Relaxed structures from a DFT study of SiF4 adsorbed on bare α-quartz SiO2(0001), closed by siloxane bridges

They can include metastable forms and reference structures, such as a clean host or a free molecule. Learned potentials proposed many of the starting structures, and made any amorphous part.

A slab (F4H14O77Si36), relaxed in r2SCAN+rVV10 with the first 56 atoms held:
131
Lattice="12.8783 0 0 -6.4392 11.153 0 0 0 25" pbc="T T F"
O 4.898 0.035 5
H 0.004 0.703 5.009
O 0.299 1.628 5
H 8.283 2.296 5.009
O 8.578 3.221 5
H 3.683 3.89 5.009
O 3.978 4.815 5
H -0.916 5.483 5.009
O -0.621 6.408 5
H 7.363 7.076 5.009
O 7.658 8.001 5
H 2.764 8.669 5.009
O 3.058 9.595 5
H -1.836 10.263 5.009
H 6.634 0.006 5.192
H 2.035 1.599 5.192
H 10.314 3.192 5.192
H 5.714 4.786 5.192
H 1.115 6.379 5.192
H -3.485 7.972 5.192
H 4.794 9.565 5.192
O 7.541 0.274 5.441
O 2.942 1.867 5.441
O -1.658 3.46 5.441
O 6.621 5.053 5.441
O 2.022 6.647 5.441
O -2.578 8.24 5.441
O 5.701 9.833 5.441
Si 4.106 0.968 6.098
Si -0.493 2.562 6.098
Si 7.786 4.155 6.098
Si 3.187 5.748 6.098
Si -1.413 7.341 6.098
Si 6.866 8.935 6.098
Si 2.267 10.528 6.098
O 9.677 0.513 6.697
O 5.077 2.107 6.697
O 0.478 3.7 6.697
O 8.757 5.293 6.697
O 4.157 6.887 6.697
O -0.442 8.48 6.697
O -5.042 10.073 6.697
O -0.869 1.538 7.291
O 7.41 3.131 7.291
O 2.81 4.724 7.291
O -1.789 6.317 7.291
O 6.49 7.911 7.291
O 1.891 9.504 7.291
O -2.709 11.097 7.291
Si 10.744 0.739 7.89
Si 6.144 2.333 7.89
Si 1.545 3.926 7.89
Si -3.054 5.519 7.89
Si 5.224 7.113 7.89
Si 0.625 8.706 7.89
Si -3.974 10.299 7.89
O 6.545 0.881 8.457
O 1.943 2.473 8.455
O 10.223 4.067 8.458
O 5.625 5.659 8.452
O 1.023 7.253 8.456
O -3.572 8.847 8.455
O 4.701 10.438 8.455
O 10.155 1.574 9.135
O 5.55 3.166 9.132
O 0.96 4.762 9.136
O -3.645 6.355 9.133
O 4.635 7.945 9.135
O 0.035 9.541 9.134
O -4.564 11.133 9.134
Si 1.862 1.481 9.718
Si 10.141 3.074 9.72
Si 5.54 4.667 9.713
Si 0.943 6.263 9.72
Si -3.658 7.855 9.717
Si 4.62 9.446 9.717
Si 0.023 11.041 9.719
O 7.705 0.243 10.69
O 0.55 1.587 10.667
O 3.106 1.837 10.687
O 8.828 3.178 10.669
O -1.495 3.431 10.69
O 4.226 4.776 10.66
O 6.784 5.018 10.683
O -0.369 6.366 10.67
O 2.184 6.63 10.69
O 7.907 7.966 10.663
O -2.415 8.209 10.689
O 3.307 9.546 10.667
O 5.865 9.805 10.684
O -1.29 11.146 10.668
Si 7.83 0.318 12.305
Si 0.508 1.435 12.293
Si 3.232 1.914 12.302
Si 8.784 3.027 12.294
Si -1.369 3.506 12.306
Si 4.183 4.622 12.285
Si 6.911 5.099 12.298
Si -0.414 6.215 12.295
Si 2.31 6.695 12.306
Si 7.864 7.808 12.288
Si -2.291 8.285 12.305
Si 3.266 9.401 12.293
Si 5.99 9.883 12.299
Si -1.334 10.993 12.293
O 8.859 1.476 12.711
O 4.265 3.072 12.703
O -0.339 4.663 12.711
O 7.946 6.255 12.691
O 3.345 7.849 12.717
O -1.261 9.443 12.709
O -5.854 11.035 12.705
O 2.833 5.272 12.841
O 6.513 8.461 12.849
O 3.76 0.498 12.854
O 6.376 0.597 12.935
O -0.839 2.09 12.855
O 1.779 2.193 12.933
O 7.436 3.684 12.854
O 10.055 3.784 12.936
O 5.454 5.386 12.922
O -1.761 6.87 12.856
O 0.857 6.974 12.937
O -3.746 8.566 12.933
O 1.918 10.054 12.854
O 4.535 10.169 12.922
F 4.038 6.25 15.437
F 6.557 6.714 15.389
F 4.891 8.652 15.458
Si 5.176 7.195 15.934
F 5.214 7.167 17.493

A slab (F4H14O77Si36), relaxed in r2SCAN+rVV10 with the first 56 atoms held:
131
Lattice="12.8783 0 0 -6.4392 11.153 0 0 0 25" pbc="T T F"
O 4.898 0.035 5
H 0.004 0.703 5.009
O 0.299 1.628 5
H 8.283 2.296 5.009
O 8.578 3.221 5
H 3.683 3.89 5.009
O 3.978 4.815 5
H -0.916 5.483 5.009
O -0.621 6.408 5
H 7.363 7.076 5.009
O 7.658 8.001 5
H 2.764 8.669 5.009
O 3.058 9.595 5
H -1.836 10.263 5.009
H 6.634 0.006 5.192
H 2.035 1.599 5.192
H 10.314 3.192 5.192
H 5.714 4.786 5.192
H 1.115 6.379 5.192
H -3.485 7.972 5.192
H 4.794 9.565 5.192
O 7.541 0.274 5.441
O 2.942 1.867 5.441
O -1.658 3.46 5.441
O 6.621 5.053 5.441
O 2.022 6.647 5.441
O -2.578 8.24 5.441
O 5.701 9.833 5.441
Si 4.106 0.968 6.098
Si -0.493 2.562 6.098
Si 7.786 4.155 6.098
Si 3.187 5.748 6.098
Si -1.413 7.341 6.098
Si 6.866 8.935 6.098
Si 2.267 10.528 6.098
O 9.677 0.513 6.697
O 5.077 2.107 6.697
O 0.478 3.7 6.697
O 8.757 5.293 6.697
O 4.157 6.887 6.697
O -0.442 8.48 6.697
O -5.042 10.073 6.697
O -0.869 1.538 7.291
O 7.41 3.131 7.291
O 2.81 4.724 7.291
O -1.789 6.317 7.291
O 6.49 7.911 7.291
O 1.891 9.504 7.291
O -2.709 11.097 7.291
Si 10.744 0.739 7.89
Si 6.144 2.333 7.89
Si 1.545 3.926 7.89
Si -3.054 5.519 7.89
Si 5.224 7.113 7.89
Si 0.625 8.706 7.89
Si -3.974 10.299 7.89
O 6.543 0.881 8.458
O 1.944 2.474 8.459
O 10.225 4.067 8.457
O 5.622 5.659 8.454
O 1.023 7.253 8.456
O -3.574 8.846 8.457
O 4.704 10.44 8.458
O 10.155 1.574 9.134
O 5.554 3.168 9.134
O 0.956 4.761 9.135
O -3.644 6.354 9.134
O 4.637 7.947 9.136
O 0.035 9.541 9.134
O -4.564 11.134 9.134
Si 1.862 1.481 9.72
Si 10.142 3.074 9.719
Si 5.541 4.668 9.717
Si 0.942 6.262 9.719
Si -3.657 7.855 9.719
Si 4.623 9.448 9.72
Si 0.022 11.041 9.72
O 7.706 0.241 10.69
O 0.551 1.585 10.671
O 3.106 1.835 10.691
O 8.829 3.179 10.667
O -1.494 3.428 10.691
O 4.229 4.774 10.666
O 6.785 5.027 10.685
O -0.371 6.364 10.669
O 2.185 6.621 10.688
O 7.909 7.961 10.668
O -2.413 8.209 10.69
O 3.311 9.551 10.671
O 5.866 9.804 10.691
O -1.29 11.145 10.67
Si 7.832 0.316 12.305
Si 0.508 1.433 12.296
Si 3.233 1.909 12.306
Si 8.785 3.024 12.292
Si -1.369 3.504 12.307
Si 4.183 4.618 12.291
Si 6.914 5.1 12.3
Si -0.414 6.212 12.294
Si 2.31 6.691 12.304
Si 7.867 7.807 12.293
Si -2.287 8.284 12.305
Si 3.268 9.397 12.296
Si 5.992 9.877 12.306
Si -1.331 10.992 12.295
O 8.863 1.473 12.709
O 4.266 3.066 12.705
O -0.339 4.661 12.711
O 7.945 6.254 12.704
O 3.344 7.846 12.711
O -1.255 9.44 12.709
O -5.856 11.034 12.712
O 7.435 3.679 12.847
O 2.836 5.272 12.849
O 3.761 0.494 12.858
O 6.379 0.596 12.933
O -0.839 2.088 12.858
O 1.78 2.19 12.937
O 10.054 3.782 12.935
O 5.458 5.371 12.933
O -1.761 6.867 12.855
O 0.857 6.971 12.935
O 6.52 8.46 12.855
O -3.741 8.565 12.935
O 1.921 10.053 12.857
O 4.538 10.155 12.937
F 6.069 2.463 15.373
F 4.339 4.33 15.523
F 6.831 4.895 15.556
Si 5.751 3.857 15.993
F 5.757 3.745 17.549
